Relaxed structures from a DFT study of randomly placed interstitial B atoms in Mo (Im-3m); 3.0 per 100 lattice sites

They can include metastable forms, forms that only their symmetry keeps from distorting, and reference structures, such as a clean host or a free molecule. Many lattices were held, and may come from another functional. Learned potentials proposed many of the starting structures, and made any amorphous part.

A periodic cell (6 B and 200 Mo atoms), relaxed in PBEsol with the lattice free:
206
Lattice="-3.1495 -6.262 -12.5671 3.1565 -12.5187 6.2793 -14.1845 -1.5586 4.7122" pbc="T T T"
Mo -3.147 -6.246 -12.533
Mo -4.734 -7.821 -11.009
Mo -6.236 -9.376 -9.46
Mo -3.135 -9.356 -9.434
Mo -6.324 -6.333 -9.442
Mo -3.148 -6.226 -9.43
Mo -1.547 -14.076 -7.863
Mo -7.457 -10.956 -7.859
B -9.47 -10.934 -7.859
Mo -1.545 -10.938 -7.868
Mo -14.152 -7.827 -7.888
Mo -11.039 -7.805 -7.861
Mo -7.849 -7.835 -7.864
Mo -4.749 -4.694 -7.874
Mo -4.601 -10.932 -7.846
Mo -4.696 -7.823 -7.846
Mo -6.314 -15.64 -6.338
Mo -3.177 -15.604 -6.325
Mo -6.216 -12.525 -6.252
Mo -3.111 -12.493 -6.272
Mo -9.385 -12.439 -6.271
Mo -15.753 -9.353 -6.279
Mo -9.425 -9.367 -6.307
Mo -3.128 -9.369 -6.274
Mo -9.403 -6.254 -6.288
Mo -3.162 -6.25 -6.292
Mo -12.468 -6.223 -6.278
Mo -6.307 -6.235 -6.272
Mo -12.711 -12.478 -6.241
Mo -12.646 -9.306 -6.238
Mo -6.236 -9.334 -6.244
Mo -7.9 -17.202 -4.768
Mo -4.833 -17.211 -4.824
Mo -1.984 -17.21 -4.727
B 0.014 -17.204 -4.707
Mo -14.195 -14.072 -4.707
Mo -11.026 -14.053 -4.741
Mo -7.868 -14.069 -4.742
Mo -4.727 -14.064 -4.721
Mo -1.575 -14.076 -4.721
Mo -1.552 -10.952 -4.735
Mo -14.21 -10.924 -4.717
Mo -11.036 -10.914 -4.734
Mo -7.821 -10.93 -4.715
Mo -4.68 -10.943 -4.693
Mo -14.13 -7.819 -4.659
Mo -11.002 -7.808 -4.695
Mo -7.85 -7.813 -4.678
Mo -4.699 -7.821 -4.688
Mo -1.574 -7.82 -4.712
Mo -4.724 -4.704 -4.69
Mo -1.592 -4.708 -4.718
Mo -7.863 -4.697 -4.289
Mo -9.436 -18.758 -3.155
Mo -6.344 -18.832 -3.205
Mo -12.577 -15.639 -3.169
Mo -9.435 -15.631 -3.202
Mo -6.343 -15.599 -3.221
Mo -3.159 -15.559 -3.162
Mo 0.025 -15.643 -3.157
Mo -12.591 -12.504 -3.242
Mo -9.432 -12.504 -3.187
Mo 0.023 -12.526 -3.151
Mo -9.424 -9.389 -3.161
Mo -6.284 -12.503 -3.141
Mo -3.121 -12.494 -3.135
Mo -15.752 -9.364 -3.137
Mo -12.591 -9.377 -3.142
Mo -6.276 -9.391 -3.12
Mo -3.124 -9.391 -3.127
Mo -12.592 -6.257 -3.127
Mo -9.475 -6.301 -3.088
Mo -6.255 -6.3 -3.072
Mo -3.143 -6.274 -3.145
Mo -15.742 -6.244 -3.139
Mo -6.265 -3.101 -3.074
Mo -3.156 -3.15 -3.144
Mo -4.745 -17.211 -2
Mo -10.947 -17.171 -1.62
Mo -7.847 -17.199 -1.62
Mo -14.197 -14.127 -1.62
Mo -10.975 -14.106 -1.648
Mo -7.87 -14.069 -1.599
Mo -4.729 -14.069 -1.589
Mo -1.575 -14.082 -1.565
Mo -7.863 -10.95 -1.589
Mo -4.715 -10.957 -1.553
Mo -1.568 -10.962 -1.556
Mo -14.207 -10.911 -1.623
Mo -10.983 -10.917 -1.644
Mo -14.191 -7.817 -1.561
Mo -11.037 -7.833 -1.564
Mo -1.578 -7.827 -1.577
Mo -14.193 -4.713 -1.561
Mo -1.591 -4.707 -1.578
Mo -1.588 -1.586 -1.572
Mo -14.162 -17.225 -1.549
Mo -7.872 -7.836 -1.548
Mo -4.711 -7.847 -1.541
Mo -11.04 -4.73 -1.545
Mo -7.88 -4.705 -1.454
Mo -4.724 -4.713 -1.542
Mo -12.596 -12.526 -0.429
Mo -9.457 -12.535 -0.055
Mo -12.169 -18.746 0.007
B -4.712 -17.21 -0.006
Mo -6.27 -15.663 -0.01
Mo -3.164 -15.662 0.013
Mo -0.014 -15.671 -0.016
Mo -12.556 -15.644 -0.028
Mo -9.395 -15.647 -0.025
Mo -0.031 -12.582 0.042
Mo -6.308 -12.544 -0.022
Mo -3.156 -12.545 -0.01
Mo -12.614 -9.394 -0.02
Mo -9.472 -9.396 -0.008
Mo -6.331 -9.403 0.016
Mo -3.134 -9.401 0
Mo -0.009 -9.358 0.048
Mo -12.634 -6.28 0.001
Mo -9.483 -6.265 -0.001
Mo -6.304 -6.263 0.023
Mo -3.139 -6.268 -0.014
Mo 0.003 -6.246 -0.014
Mo -3.159 -3.151 -0.008
Mo -9.466 -3.142 0.011
Mo -6.304 -3.145 0.028
Mo -0.035 -3.112 -0.001
Mo -11.052 -14.072 1.545
Mo -11.071 -10.981 1.546
Mo -7.95 -11.007 1.52
Mo -1.526 -11.005 1.545
Mo -7.953 -7.784 1.533
Mo -1.515 -7.784 1.526
Mo -4.738 -1.577 1.55
Mo -10.958 -17.154 1.601
Mo -7.843 -17.207 1.593
Mo -7.895 -14.097 1.557
Mo -4.725 -14.078 1.579
Mo -1.579 -14.108 1.577
Mo 1.569 -14.116 1.589
B -12.617 -12.534 1.566
Mo -14.168 -10.98 1.577
Mo -4.731 -10.949 1.571
Mo -14.2 -7.849 1.568
Mo -11.084 -7.845 1.555
Mo -4.718 -7.849 1.571
Mo -14.212 -4.714 1.579
Mo -11.087 -4.7 1.561
Mo -7.911 -4.675 1.594
Mo -4.689 -4.705 1.571
Mo -1.557 -4.678 1.561
Mo -7.891 -1.563 1.558
Mo 1.587 -10.98 1.684
Mo -9.515 -12.576 3.125
Mo -6.305 -12.561 3.095
Mo -3.132 -12.524 3.123
Mo 0.01 -12.548 3.147
Mo -6.738 -9.373 3.121
B -4.741 -9.392 3.138
Mo -2.739 -9.395 3.117
Mo 0.104 -9.387 3.148
Mo -12.659 -6.269 3.133
Mo -3.054 -6.291 3.101
Mo -9.572 -6.238 3.073
Mo -6.255 -6.189 3.116
Mo 0.038 -6.24 3.141
Mo -12.639 -3.128 3.14
Mo -9.528 -3.068 3.083
Mo -6.294 -3.145 3.146
Mo -9.448 -15.661 3.15
Mo -12.604 -15.647 3.168
Mo -6.323 -15.629 3.193
Mo -12.624 -9.396 3.158
Mo -9.548 -9.386 3.166
Mo -12.608 -12.531 3.562
Mo -7.884 -14.196 4.712
Mo -4.729 -14.09 4.712
Mo -1.579 -14.105 4.708
Mo -7.915 -11.365 4.72
Mo -4.744 -10.956 4.674
Mo -1.547 -10.992 4.716
Mo 1.573 -10.964 4.747
Mo -11.07 -7.789 4.712
Mo -4.7 -7.821 4.677
Mo -1.509 -7.774 4.729
Mo -7.904 -7.361 4.719
Mo -11.161 -4.664 4.705
Mo -8.328 -4.576 4.705
Mo -11.005 -14.152 4.775
Mo -11.009 -10.945 4.781
B -8.04 -9.355 4.797
Mo -0.042 -12.576 6.24
Mo -6.35 -9.368 6.237
Mo -9.467 -15.684 6.297
Mo -6.291 -12.567 6.304
Mo -3.169 -12.539 6.252
Mo -12.589 -9.377 6.292
Mo -9.492 -9.372 6.319
Mo -12.638 -6.235 6.278
Mo -9.494 -12.582 6.35
Mo -7.898 -14.091 7.846
Mo -7.872 -10.966 7.843
Mo -11.043 -14.102 7.904
Mo -11.01 -10.968 7.908
Mo -9.426 -12.506 9.44

A periodic cell (6 B and 200 Mo atoms), relaxed in PBEsol with the lattice free:
206
Lattice="-0.0008 -6.2412 -12.5911 -12.5986 -6.2417 3.1472 -6.3121 12.5029 -6.3064" pbc="T T T"
Mo -7.872 4.699 -17.341
Mo -12.607 3.149 -15.755
Mo -9.46 3.144 -15.79
Mo -6.323 3.155 -15.774
Mo -6.305 6.272 -15.777
Mo -12.633 0.038 -15.749
Mo -9.511 0.04 -15.669
Mo -6.274 0.07 -15.674
Mo -17.352 -1.52 -14.203
Mo -14.22 -1.521 -14.2
Mo -17.332 1.597 -14.191
Mo -14.198 1.589 -14.185
Mo -11.058 1.576 -14.188
Mo -7.88 1.571 -14.171
Mo -4.728 1.588 -14.193
Mo -11.042 4.705 -14.212
Mo -7.877 4.704 -14.237
Mo -11.073 -1.543 -14.142
Mo -4.713 -1.539 -14.117
Mo -7.869 -1.568 -14.018
Mo -15.825 -3.055 -12.665
Mo -9.461 3.137 -12.743
Mo -9.457 6.263 -12.655
Mo -9.445 -6.249 -12.581
Mo -3.109 -6.244 -12.569
Mo -9.461 -3.144 -12.552
Mo -3.11 -3.095 -12.561
Mo -12.648 -3.031 -12.609
Mo -15.772 0.04 -12.616
Mo -12.637 0.027 -12.608
Mo -9.468 -0.013 -12.592
Mo -6.275 0.012 -12.571
Mo -3.135 0.029 -12.583
Mo -12.626 3.143 -12.638
Mo -6.288 3.136 -12.645
Mo -15.76 3.156 -12.61
Mo -6.296 6.274 -12.648
Mo -6.224 -6.275 -12.525
Mo -6.233 -3.084 -12.505
Mo -14.21 -4.674 -11.44
Mo -7.853 4.725 -11.186
Mo -17.342 -1.526 -11.056
Mo -11.099 1.516 -11.095
Mo -7.847 1.525 -11.095
Mo -17.329 1.589 -11.05
Mo -14.182 4.7 -11.051
Mo -11.075 4.725 -11.122
Mo -4.744 4.705 -11.063
Mo -7.863 7.83 -11.065
Mo -14.173 -7.798 -11.012
Mo -11.012 -7.805 -10.999
Mo -7.855 -7.797 -10.998
Mo -4.699 -7.807 -11.007
Mo -11.062 -4.679 -11.024
Mo -7.863 -4.681 -10.988
Mo -4.689 -4.677 -10.997
Mo -1.549 -4.669 -11.027
Mo -11.043 -1.555 -10.997
Mo -7.884 -1.562 -10.962
Mo -4.72 -1.555 -10.982
Mo -14.2 -1.537 -11.046
Mo -14.2 1.573 -11.044
Mo -4.721 1.562 -11.009
Mo -9.507 3.083 -9.933
Mo -12.584 -9.344 -9.453
Mo -3.138 -6.236 -9.458
Mo -15.747 -3.119 -9.464
Mo -15.761 0.007 -9.476
Mo -12.635 -0.01 -9.465
Mo -9.474 -0.007 -9.451
Mo -15.75 3.135 -9.47
Mo -12.617 3.121 -9.502
Mo -6.303 3.097 -9.535
Mo -12.59 6.247 -9.481
Mo -9.484 6.275 -9.544
Mo -6.304 6.281 -9.515
Mo -6.293 9.395 -9.474
Mo -9.443 -9.346 -9.444
Mo -12.615 -6.215 -9.425
Mo -9.465 -6.222 -9.447
Mo -6.3 -6.239 -9.437
B -14.181 -4.666 -9.449
Mo -12.628 -3.123 -9.434
Mo -9.478 -3.112 -9.42
Mo -6.307 -3.12 -9.423
Mo -3.137 -3.124 -9.436
Mo -6.313 -0.009 -9.447
Mo -3.191 -0.035 -9.393
Mo -3.23 3.161 -9.414
Mo -7.975 4.624 -8.275
Mo -11.014 -7.791 -7.863
Mo -7.882 -7.788 -7.878
Mo -7.884 -4.672 -7.875
Mo -4.715 -4.687 -7.889
Mo -1.555 -4.677 -7.896
Mo -4.721 -1.572 -7.87
Mo -1.56 -1.567 -7.851
Mo -14.211 -1.55 -7.861
Mo -11.054 -1.53 -7.86
Mo -7.875 -1.538 -7.858
Mo -17.328 1.59 -7.911
Mo -14.183 1.581 -7.91
Mo -11.044 1.576 -7.885
Mo -7.915 1.579 -7.903
Mo -4.775 1.571 -7.87
B -9.502 3.093 -7.912
Mo -17.281 4.704 -7.89
Mo -14.138 4.69 -7.895
Mo -11.023 4.67 -7.916
Mo -4.826 4.7 -7.918
Mo -10.992 7.791 -7.884
Mo -7.884 7.794 -7.911
Mo -4.762 7.83 -7.919
Mo -14.162 -7.793 -7.834
Mo -11.035 -4.668 -7.844
Mo -14.193 -4.69 -7.453
Mo -12.585 -9.356 -6.303
Mo -9.44 -6.214 -6.303
Mo -6.305 -6.237 -6.323
Mo -6.232 -3.153 -6.335
Mo -9.446 -3.069 -6.277
Mo -3.116 -3.135 -6.305
Mo -15.797 0.025 -6.337
Mo -12.684 0.041 -6.338
Mo -6.271 0.041 -6.33
Mo -3.186 -0.041 -6.312
Mo -15.754 3.14 -6.338
Mo -12.601 3.145 -6.306
Mo -6.359 3.151 -6.276
Mo -3.264 3.163 -6.32
B -7.887 4.713 -6.26
Mo -15.683 6.236 -6.28
Mo -9.451 6.235 -6.281
Mo -12.574 6.255 -6.307
Mo -6.351 6.253 -6.314
Mo -9.437 9.352 -6.309
Mo -6.322 9.373 -6.327
Mo -12.557 -6.267 -6.223
Mo -12.643 -3.113 -6.249
Mo -9.47 0.036 -6.248
Mo -9.408 3.158 -5.895
Mo -14.25 1.58 -4.776
Mo -4.779 7.839 -4.756
Mo -10.996 -7.801 -4.726
Mo -11.006 -4.666 -4.702
Mo -7.826 -4.671 -4.734
Mo -4.692 -4.68 -4.745
Mo -7.443 -1.565 -4.73
Mo -4.612 -1.579 -4.717
Mo -1.542 -1.566 -4.713
Mo -14.332 -1.544 -4.724
Mo -11.443 -1.542 -4.709
B -9.443 -1.502 -4.719
Mo -11.13 1.554 -4.686
Mo -4.779 1.564 -4.708
Mo -1.982 1.563 -4.687
Mo -17.325 4.704 -4.747
Mo -14.186 4.705 -4.748
Mo -11.074 4.73 -4.664
Mo -4.779 4.704 -4.7
Mo -14.158 7.829 -4.731
Mo -11.035 7.828 -4.73
Mo -7.893 7.819 -4.709
Mo -14.221 -4.679 -4.606
Mo -7.823 1.534 -4.635
Mo -7.856 4.734 -4.244
Mo -12.575 -9.347 -3.155
Mo -9.372 -6.26 -3.19
Mo -9.38 -3.052 -3.184
Mo -3.103 -3.143 -3.15
Mo -15.855 0.017 -3.189
Mo -12.763 -0.008 -3.16
Mo -15.806 3.155 -3.201
Mo -12.694 3.175 -3.19
Mo -3.215 6.23 -3.202
Mo -15.761 6.274 -3.168
Mo -12.575 -6.23 -3.115
Mo -12.657 -3.162 -3.086
Mo -6.204 -3.165 -3.116
Mo -9.455 0.001 -3.109
Mo -6.184 -0.012 -3.117
Mo -3.139 -0.045 -3.089
Mo -6.22 3.134 -3.087
Mo -3.178 3.16 -3.086
Mo -9.53 3.075 -3.012
Mo -14.323 1.586 -1.69
Mo -10.587 -4.666 -1.576
Mo -7.743 -4.689 -1.572
Mo -14.26 -1.567 -1.583
Mo -11.042 -1.569 -1.566
Mo -7.79 -1.564 -1.558
Mo -1.546 -1.584 -1.565
Mo -11.467 1.553 -1.575
Mo -1.547 1.565 -1.561
B -12.583 -4.705 -1.545
Mo -4.662 -1.588 -1.545
B -9.467 1.521 -1.511
Mo -7.464 1.554 -1.51
Mo -4.613 1.56 -1.525
Mo -12.559 -6.238 -0.002
Mo -12.584 -3.148 -0.004
Mo -9.37 -3.072 0.022
Mo -6.256 -3.13 0.014
Mo -12.633 -0.089 -0.014
Mo -10.979 -4.671 1.573
Mo -12.577 -6.233 3.125

A periodic cell (6 B and 200 Mo atoms), relaxed in PBEsol with the lattice free:
206
Lattice="-0.0126 12.5195 6.2943 0.0074 6.2626 -12.5939 -15.7262 0.0088 0.0137" pbc="T T T"
Mo -12.562 6.267 -12.569
Mo -9.425 6.273 -12.573
Mo -4.734 7.812 -11.074
Mo -1.526 7.792 -11.113
Mo -14.133 7.821 -11.034
Mo -10.999 7.828 -11.021
Mo -7.861 7.83 -11.024
Mo -3.077 9.469 -9.87
Mo -12.57 6.264 -9.459
Mo -9.422 6.266 -9.451
Mo -6.291 6.269 -9.462
Mo -3.138 6.292 -9.497
Mo -12.587 9.397 -9.492
Mo -9.417 9.396 -9.46
Mo -6.273 9.404 -9.477
Mo -0.008 9.398 -9.496
B -1.547 10.979 -9.496
Mo -15.717 6.283 -9.444
Mo -12.582 12.506 -9.418
Mo -9.417 12.513 -9.428
Mo -6.281 12.519 -9.442
Mo -0.006 12.487 -9.441
Mo -14.137 4.698 -7.883
Mo -10.988 4.683 -7.879
Mo -7.854 4.706 -7.876
Mo -4.724 4.725 -7.893
Mo -1.575 4.739 -7.884
Mo -14.123 7.831 -7.914
Mo -10.973 7.823 -7.911
Mo -7.842 7.837 -7.885
Mo -4.736 7.856 -7.893
Mo -1.603 7.858 -7.893
B -3.182 9.366 -7.866
Mo -14.164 10.963 -7.873
Mo -10.993 10.968 -7.903
Mo -7.843 10.967 -7.879
Mo -4.72 10.957 -7.852
Mo -1.582 14.044 -7.822
Mo -14.145 14.076 -7.802
Mo -11 14.085 -7.83
Mo -7.867 14.082 -7.842
Mo -4.732 14.073 -7.842
Mo -1.664 10.89 -7.479
Mo -12.49 6.214 -6.37
Mo -3.241 6.289 -6.36
Mo -12.516 9.432 -6.447
Mo -9.432 3.138 -6.294
Mo -6.284 3.147 -6.299
Mo -0.004 3.155 -6.294
Mo -15.675 6.336 -6.337
Mo -9.406 6.255 -6.316
Mo -6.327 6.261 -6.307
Mo -15.649 9.379 -6.262
Mo -9.411 9.406 -6.334
Mo -6.337 9.413 -6.281
Mo -12.572 12.544 -6.305
Mo -9.421 12.543 -6.297
Mo -6.312 12.545 -6.282
Mo -0.005 15.641 -6.259
Mo -9.438 15.661 -6.267
Mo -6.294 15.659 -6.27
Mo -3.152 15.661 -6.288
Mo -15.717 18.766 -6.274
Mo -6.303 18.782 -6.292
Mo -15.721 12.547 -6.237
Mo -3.199 12.584 -6.213
Mo -12.581 15.657 -6.233
Mo -3.347 9.474 -5.855
B -1.569 3.126 -4.758
Mo -1.563 5.123 -4.761
Mo -13.751 7.773 -4.828
Mo -10.871 7.803 -4.784
Mo -10.949 11.017 -4.794
Mo -14.107 4.699 -4.738
Mo -10.981 4.686 -4.727
Mo -7.861 4.693 -4.725
Mo -4.739 4.705 -4.739
Mo -7.877 7.831 -4.721
Mo -4.892 7.808 -4.661
B -0.026 7.836 -4.737
Mo -14.154 11.011 -4.747
Mo -7.875 10.98 -4.716
Mo -14.159 14.103 -4.687
Mo -11.011 14.108 -4.705
Mo -7.872 14.106 -4.709
Mo -4.733 14.124 -4.693
Mo -1.581 14.106 -4.678
Mo -14.158 17.221 -4.698
Mo -11.008 17.227 -4.701
Mo -7.866 17.227 -4.715
Mo -4.721 17.226 -4.726
Mo -1.576 17.216 -4.718
Mo -2.019 7.869 -4.597
Mo -4.809 11.042 -4.6
Mo -1.581 11.012 -4.572
Mo -12.482 9.457 -3.54
Mo -12.575 3.134 -3.152
Mo -6.293 3.136 -3.163
Mo -3.142 3.101 -3.228
Mo -0.002 3.135 -3.212
Mo -15.721 9.397 -3.171
Mo -9.431 9.407 -3.166
Mo -12.575 12.543 -3.159
Mo -9.435 3.139 -3.14
Mo -12.501 6.233 -3.144
Mo -15.631 6.327 -3.147
Mo -9.421 6.258 -3.147
Mo -6.346 6.255 -3.138
Mo -3.271 6.262 -3.078
Mo -6.347 9.409 -3.108
Mo -15.725 12.544 -3.125
Mo -9.44 12.547 -3.144
Mo -6.327 12.563 -3.122
Mo -3.161 12.561 -3.081
Mo -12.584 15.653 -3.122
Mo -9.439 15.662 -3.135
Mo -6.298 15.673 -3.136
Mo -3.153 15.68 -3.132
Mo -0.009 15.662 -3.125
Mo -3.219 9.47 -2.946
Mo -1.569 4.697 -1.729
Mo -4.746 1.55 -1.589
Mo -1.562 1.529 -1.616
Mo -14.123 1.563 -1.565
Mo -10.997 1.58 -1.555
Mo -7.875 1.576 -1.563
Mo -14.114 4.702 -1.593
Mo -10.999 4.701 -1.564
Mo -7.876 4.696 -1.57
Mo -4.752 4.688 -1.595
Mo -14.07 7.83 -1.579
Mo -11.002 7.84 -1.569
Mo -7.908 7.823 -1.561
Mo -1.576 7.837 -1.569
Mo -14.088 10.949 -1.567
Mo -11.017 10.958 -1.552
Mo -7.922 10.97 -1.557
Mo -14.141 14.082 -1.57
Mo -11.017 14.082 -1.564
Mo -7.885 14.108 -1.57
Mo -4.743 14.114 -1.569
Mo -1.571 14.086 -1.557
Mo -4.796 7.836 -1.539
B -12.551 9.394 -1.546
Mo -4.794 10.984 -1.52
Mo -1.53 10.952 -1.511
Mo -3.178 3.086 -0.177
Mo -15.679 3.097 -0.096
Mo -15.66 6.296 -0.069
Mo -12.562 3.132 -0.014
Mo -9.432 3.135 0.002
Mo -6.308 3.132 -0.028
Mo -12.558 6.252 0.029
Mo -9.435 6.252 0.018
Mo -6.326 6.263 0.004
Mo -3.199 6.313 -0.049
Mo -15.647 9.335 -0.021
Mo -9.46 9.392 0.038
Mo -6.377 9.363 -0.01
Mo -15.64 12.519 -0.041
Mo -12.557 12.532 0.036
Mo -9.458 12.539 0.015
Mo -3.222 12.46 -0.002
Mo -6.375 12.565 -0.015
Mo -12.594 15.641 0.004
Mo -3.149 15.646 -0.004
Mo -3.154 9.397 0.071
Mo -12.554 9.384 0.446
Mo -1.532 4.731 1.076
Mo -14.149 4.688 1.54
Mo -4.759 4.739 1.5
Mo -11.007 4.684 1.573
Mo -7.866 4.695 1.575
Mo -14.157 7.779 1.647
Mo -7.886 7.818 1.599
Mo -4.758 7.839 1.591
Mo -1.557 7.796 1.558
Mo -1.133 10.842 1.598
Mo -5.143 10.944 1.598
B -3.134 10.939 1.603
Mo -7.968 10.958 1.599
Mo -1.589 13.646 1.573
Mo -14.145 14.078 1.58
Mo -11.019 14.103 1.588
Mo -7.895 14.098 1.58
Mo -4.772 14.07 1.569
Mo -10.975 7.781 1.656
Mo -14.077 10.983 1.678
Mo -10.978 10.997 1.659
Mo -3.138 6.258 3.125
Mo -15.671 9.307 3.247
Mo -6.354 9.349 3.211
Mo -9.452 9.387 3.199
Mo -3.148 9.366 3.159
Mo -3.216 12.438 3.18
Mo -15.649 12.506 3.244
Mo -12.558 12.535 3.197
Mo -9.454 12.541 3.179
Mo -6.37 12.555 3.193
Mo -12.568 9.376 3.301
Mo -4.762 10.936 4.741
Mo -1.558 10.91 4.746
Mo -14.136 10.948 4.79
Mo -11.01 10.963 4.775
Mo -7.892 10.96 4.75
Mo -3.16 12.497 6.263
